Relaxed structures: Pm-3m SrTiO3(100) on Pm-3m SrMnO3(100)

2 cells of SrTiO3(100) on 1 of SrMnO3(100), with [01-1] along [011]; the film is strained by −2.9% and −2.9% in the plane and +2.1% along its normal. The learned potential PET-MAD placed the film on the substrate, for up to three pairs of terminations. DFT then relaxed up to 6 Å on each side of the interface, with the rest of the substrate held and the rest of the film rigid, and the same atoms of each slab alone.

The interface (12 Mn, 66 O, 22 Sr and 10 Ti atoms), relaxed in r2SCAN+rVV10:
110
Lattice="5.358 0 0 0 5.358 0 0 0 53.76" pbc="T T F"
O 2.679 2.677 6.559
O 0.002 5.356 6.559
Sr 2.681 0.001 6.694
Sr 0.004 2.681 6.693
Mn 2.68 2.678 8.431
Mn 0.001 5.357 8.431
O 1.341 1.337 8.468
O 4.02 1.339 8.467
O 1.339 4.015 8.468
O 4.018 4.019 8.467
Sr 2.678 0.001 10.378
O 5.357 0 10.359
O 2.679 2.679 10.359
Sr 5.357 2.68 10.377
Mn 0 0 12.262
O 1.339 1.339 12.262
O 4.019 1.339 12.262
Mn 2.679 2.679 12.262
O 1.339 4.019 12.262
O 4.019 4.019 12.262
O 0 0 14.156
Sr 2.679 0 14.156
Sr 0 2.679 14.156
O 2.679 2.679 14.156
Mn 0 0 16.05
O 1.339 1.339 16.05
O 4.019 1.339 16.05
Mn 2.679 2.679 16.05
O 1.339 4.019 16.05
O 4.019 4.019 16.05
O 0 0 17.945
Sr 2.679 0 17.945
Sr 0 2.679 17.945
O 2.679 2.679 17.945
Mn 0 0 19.839
O 1.339 1.339 19.839
O 4.019 1.339 19.839
Mn 2.679 2.679 19.839
O 1.339 4.019 19.839
O 4.019 4.019 19.839
O 0 0 21.734
Sr 2.679 0 21.734
Sr 0 2.679 21.734
O 2.679 2.679 21.734
Mn 0 0 23.63
O 1.341 1.337 23.633
O 4.02 1.341 23.633
Mn 2.679 2.679 23.63
O 1.337 4.016 23.634
O 4.017 4.021 23.634
O 0 0.001 25.526
Sr 2.679 0.001 25.518
Sr -0.001 2.68 25.519
O 2.679 2.679 25.526
Mn 0 0.001 27.429
O 4 1.321 27.435
O 1.321 1.358 27.434
Mn 2.678 2.68 27.429
O 1.357 4.038 27.434
O 4.036 4 27.434
O 0 0 29.319
Sr 2.679 0.001 29.293
Sr 0 2.68 29.293
O 2.679 2.68 29.319
Ti 0 0.002 31.308
O 1.527 1.152 31.316
O 4.206 1.527 31.317
Ti 2.679 2.681 31.308
O 1.152 3.831 31.317
O 3.831 4.206 31.317
O 0 0.001 33.29
Sr 2.679 0.002 33.308
Sr 0 2.681 33.308
O 2.679 2.68 33.291
Ti 0 0.001 35.278
O 1.339 1.341 35.278
O 4.018 1.341 35.278
Ti 2.679 2.68 35.278
O 1.339 4.02 35.278
O 4.018 4.02 35.278
O 0 0.001 37.27
Sr 2.679 0.001 37.27
Sr 0 2.68 37.27
O 2.679 2.68 37.27
Ti 0 0.001 39.262
O 1.339 1.341 39.262
O 4.018 1.341 39.262
Ti 2.679 2.68 39.262
O 1.339 4.02 39.262
O 4.018 4.02 39.262
O 0 0.001 41.254
Sr 2.679 0.001 41.254
Sr 0 2.68 41.254
O 2.679 2.68 41.254
Ti 5.352 0.001 43.214
O 1.347 1.336 43.236
O 4.024 1.342 43.234
Ti 2.673 2.68 43.214
O 1.345 4.021 43.234
O 4.026 4.015 43.236
O 0.003 0 45.216
O 2.682 2.679 45.216
Sr 2.679 0.004 45.303
Sr 0 2.683 45.303
Ti 0 0.002 47.087
Ti 2.679 2.681 47.087
O 1.345 1.339 47.206
O 4.023 1.339 47.201
O 1.344 4.018 47.201
O 4.024 4.018 47.206

The strained slab of Pm-3m SrTiO3(100) alone (30 O, 10 Sr and 10 Ti atoms), relaxed in r2SCAN+rVV10:
50
Lattice="5.358 0 0 0 5.358 0 0 0 32" pbc="T T F"
O 0 0.001 7.047
O 2.677 2.68 7.047
Sr 2.679 0.003 7.165
Sr 5.356 2.682 7.165
Ti -0.001 0.003 9.001
O 1.553 1.126 9.038
O 4.231 1.554 9.037
Ti 2.677 2.682 9.001
O 1.124 3.805 9.038
O 3.804 4.233 9.037
O 5.357 0.002 11.03
O 2.678 2.68 11.03
Sr 2.678 0.002 11.079
Sr 5.356 2.681 11.079
Ti 5.356 0.002 13.018
O 1.338 1.341 13.018
O 4.017 1.341 13.018
Ti 2.678 2.681 13.018
O 1.338 4.02 13.018
O 4.017 4.02 13.018
Sr 2.678 0.002 15.01
O 5.356 0.002 15.01
O 2.678 2.681 15.01
Sr 5.356 2.681 15.01
Ti 5.356 0.002 17.003
O 1.338 1.341 17.003
O 4.017 1.341 17.003
Ti 2.678 2.681 17.003
O 1.338 4.02 17.003
O 4.017 4.02 17.003
Sr 2.678 0.002 18.994
O 5.356 0.002 18.994
O 2.678 2.681 18.994
Sr 5.356 2.681 18.994
Ti 5.35 0.002 20.954
O 1.346 1.337 20.977
O 4.023 1.343 20.974
Ti 2.671 2.681 20.954
O 1.344 4.021 20.974
O 4.025 4.016 20.977
O 0.002 0 22.957
Sr 2.677 0.004 23.044
O 2.68 2.679 22.957
Sr 5.356 2.683 23.044
Ti 5.357 0.003 24.828
Ti 2.678 2.682 24.828
O 1.344 1.339 24.947
O 4.022 1.339 24.941
O 1.343 4.019 24.941
O 4.023 4.018 24.947

The interface (12 Mn, 66 O, 22 Sr and 10 Ti atoms), relaxed in r2SCAN+rVV10:
110
Lattice="5.358 0 0 0 5.358 0 0 0 53.76" pbc="T T F"
O 1.342 1.335 6.501
O 4.02 1.34 6.502
O 1.341 4.014 6.501
O 4.022 4.018 6.5
Mn 2.681 2.678 6.569
Mn 0.002 5.356 6.569
Sr 2.68 0.001 8.345
Sr 0.002 2.678 8.345
O 2.679 2.678 8.419
O 0.001 5.356 8.419
O 1.342 1.337 10.314
O 4.02 1.339 10.314
Mn 2.679 2.678 10.319
O 1.337 4.015 10.314
O 4.017 4.02 10.315
Mn 0.001 5.356 10.319
O 0 0 12.216
Sr 2.679 0 12.216
Sr 0 2.679 12.216
O 2.679 2.679 12.216
Mn 0 0 14.11
O 1.339 1.339 14.11
O 4.019 1.339 14.11
Mn 2.679 2.679 14.11
O 1.339 4.019 14.11
O 4.019 4.019 14.11
O 0 0 16.005
Sr 2.679 0 16.005
Sr 0 2.679 16.005
O 2.679 2.679 16.005
Mn 0 0 17.899
O 1.339 1.339 17.899
O 4.019 1.339 17.899
Mn 2.679 2.679 17.899
O 1.339 4.019 17.899
O 4.019 4.019 17.899
O 0 0 19.793
Sr 2.679 0 19.793
Sr 0 2.679 19.793
O 2.679 2.679 19.793
Mn 0 0 21.688
O 1.339 1.339 21.688
O 4.019 1.339 21.688
Mn 2.679 2.679 21.688
O 1.339 4.019 21.688
O 4.019 4.019 21.688
O 0 0 23.575
Sr 2.679 0 23.568
Sr 0 2.679 23.569
O 2.679 2.68 23.575
Mn 5.357 0 25.477
O 1.358 1.321 25.48
O 4.037 1.359 25.48
Mn 2.678 2.679 25.477
O 1.321 4 25.481
O 3.999 4.038 25.482
Sr 2.678 0.001 27.336
Sr -0.001 2.68 27.336
O 0 0.002 27.362
O 2.678 2.679 27.362
Ti 5.355 0.002 29.354
O 3.854 1.175 29.355
O 1.176 1.503 29.357
Ti 2.677 2.682 29.354
O 4.184 3.852 29.353
O 1.504 4.183 29.355
Sr 2.675 0.004 31.332
O 2.68 2.682 31.34
Sr 5.356 2.681 31.332
O 5.356 5.357 31.34
Ti 5.354 0.002 33.336
O 3.837 1.159 33.336
O 1.159 1.52 33.334
Ti 2.677 2.682 33.337
O 4.2 3.837 33.338
O 1.52 4.2 33.336
Sr 2.678 0.001 35.324
O 5.357 0.001 35.324
O 2.678 2.68 35.324
Sr 5.357 2.68 35.324
Ti 5.357 0.001 37.316
O 1.338 1.341 37.316
O 4.017 1.341 37.316
Ti 2.678 2.68 37.316
O 1.338 4.02 37.316
O 4.017 4.02 37.316
Sr 2.678 0.001 39.308
O 5.357 0.001 39.308
O 2.678 2.68 39.308
Sr 5.357 2.68 39.308
Ti 5.357 0.001 41.3
O 1.338 1.341 41.3
O 4.017 1.341 41.3
Ti 2.678 2.68 41.3
O 1.338 4.02 41.3
O 4.017 4.02 41.3
Sr 2.68 0.003 43.243
Sr 0.001 2.682 43.243
O 5.357 -0.001 43.273
O 2.678 2.679 43.273
Ti 0.002 0.002 45.31
O 1.339 1.338 45.272
O 4.016 1.337 45.271
Ti 2.68 2.681 45.31
O 1.337 4.016 45.271
O 4.018 4.017 45.272
Sr 2.681 0.004 47.088
Sr 0.002 2.683 47.088
O 2.678 2.678 47.257
O 5.357 5.356 47.257

The strained slab of Pm-3m SrTiO3(100) alone (30 O, 10 Sr and 10 Ti atoms), relaxed in r2SCAN+rVV10:
50
Lattice="5.358 0 0 0 5.358 0 0 0 32" pbc="T T F"
O 1.371 1.31 7.059
O 4.049 1.367 7.059
O 1.315 3.991 7.06
O 3.995 4.045 7.058
Ti 5.353 0.004 7.167
Ti 2.674 2.682 7.167
Sr 2.677 0.002 8.924
Sr 5.356 2.681 8.924
O 5.357 0.001 9.043
O 2.679 2.68 9.043
Ti 5.354 0.003 11.049
O 3.812 1.134 11.03
O 1.134 1.545 11.03
Ti 2.676 2.683 11.049
O 4.225 3.812 11.03
O 1.546 4.225 11.03
Sr 2.677 0.002 13.02
O 5.356 0.002 13.02
O 2.677 2.681 13.02
Sr 5.356 2.681 13.02
Ti 5.356 0.002 15.012
O 1.338 1.341 15.012
O 4.017 1.341 15.012
Ti 2.677 2.681 15.012
O 1.338 4.02 15.012
O 4.017 4.02 15.012
Sr 2.677 0.002 17.004
O 5.356 0.002 17.004
O 2.677 2.681 17.004
Sr 5.356 2.681 17.004
Ti 5.356 0.002 18.996
O 1.338 1.341 18.996
O 4.017 1.341 18.996
Ti 2.677 2.681 18.996
O 1.338 4.02 18.996
O 4.017 4.02 18.996
Sr 2.68 0.004 20.939
Sr 0.001 2.683 20.939
O 5.356 0 20.969
O 2.678 2.679 20.969
Ti 0.001 0.002 23.007
O 1.339 1.339 22.968
O 4.016 1.338 22.967
Ti 2.68 2.681 23.007
O 1.337 4.017 22.967
O 4.018 4.018 22.968
Sr 2.681 0.004 24.785
Sr 0.002 2.683 24.785
O 2.677 2.678 24.953
O 5.356 5.357 24.953

The interface (12 Mn, 66 O, 22 Sr and 10 Ti atoms), relaxed in r2SCAN+rVV10:
110
Lattice="5.358 0 0 0 5.358 0 0 0 56" pbc="T T F"
O 2.679 2.677 7.501
O 0.002 5.356 7.501
Sr 2.681 0.001 7.636
Sr 0.004 2.681 7.636
O 1.341 1.337 9.41
O 4.02 1.339 9.409
Mn 2.68 2.678 9.374
O 1.339 4.015 9.41
O 4.018 4.019 9.41
Mn 0.001 5.357 9.374
Sr 2.678 0.001 11.32
O 5.357 0 11.302
O 2.679 2.679 11.302
Sr 5.357 2.68 11.319
Mn 0 0 13.204
O 1.339 1.339 13.204
O 4.019 1.339 13.204
Mn 2.679 2.679 13.204
O 1.339 4.019 13.204
O 4.019 4.019 13.204
O 0 0 15.099
Sr 2.679 0 15.099
Sr 0 2.679 15.099
O 2.679 2.679 15.099
Mn 0 0 16.993
O 1.339 1.339 16.993
O 4.019 1.339 16.993
Mn 2.679 2.679 16.993
O 1.339 4.019 16.993
O 4.019 4.019 16.993
O 0 0 18.887
Sr 2.679 0 18.887
Sr 0 2.679 18.887
O 2.679 2.679 18.887
Mn 0 0 20.782
O 1.339 1.339 20.782
O 4.019 1.339 20.782
Mn 2.679 2.679 20.782
O 1.339 4.019 20.782
O 4.019 4.019 20.782
O 0 0 22.676
Sr 2.679 0 22.676
Sr 0 2.679 22.676
O 2.679 2.679 22.676
O 1.336 1.343 24.58
O 4.014 1.339 24.558
Mn 2.683 2.675 24.565
O 1.34 4.023 24.559
O 4.021 4.016 24.58
Mn 0.004 5.354 24.565
O 5.343 0.015 26.458
Sr 0.006 2.672 26.484
O 2.666 2.692 26.457
Sr 2.686 5.352 26.485
O 3.996 1.363 28.213
O 1.316 4.042 28.208
Mn 2.72 2.638 28.327
Mn 0.042 5.316 28.327
O 1.308 1.371 28.503
O 3.986 4.05 28.503
O 5.348 0.009 30.257
O 2.66 2.698 30.254
Ti 1.208 1.471 30.523
Ti 3.887 4.15 30.523
O 2.635 0.054 30.753
O 5.304 2.723 30.753
O 1.282 1.403 32.515
Sr 3.933 1.426 32.493
Sr 1.248 4.11 32.502
O 3.955 4.075 32.515
O 5.099 0.259 34.478
Ti 1.266 1.416 34.509
O 2.802 2.555 34.489
O 0.124 2.94 34.529
Ti 3.942 4.092 34.509
O 2.418 5.234 34.529
O 1.269 1.409 36.498
Sr 3.948 1.409 36.498
Sr 1.269 4.089 36.498
O 3.948 4.089 36.498
O 2.609 0.07 38.49
O 5.288 0.07 38.49
Ti 1.269 1.409 38.49
O 2.609 2.749 38.49
O 5.288 2.749 38.49
Ti 3.948 4.089 38.49
O 1.269 1.409 40.482
Sr 3.948 1.409 40.482
Sr 1.269 4.089 40.482
O 3.948 4.089 40.482
O 2.609 0.07 42.474
O 5.288 0.07 42.474
Ti 1.269 1.409 42.474
O 2.609 2.749 42.474
O 5.288 2.749 42.474
Ti 3.948 4.089 42.474
O 1.27 1.408 44.446
Sr 3.951 1.412 44.417
Sr 1.272 4.091 44.417
O 3.949 4.087 44.446
O 2.608 0.067 46.445
O 5.289 0.067 46.446
O 2.61 2.746 46.446
O 5.287 2.746 46.445
Ti 1.272 1.41 46.484
Ti 3.951 4.089 46.484
Sr 3.952 1.412 48.262
Sr 1.273 4.091 48.262
O 1.27 1.407 48.431
O 3.949 4.086 48.431
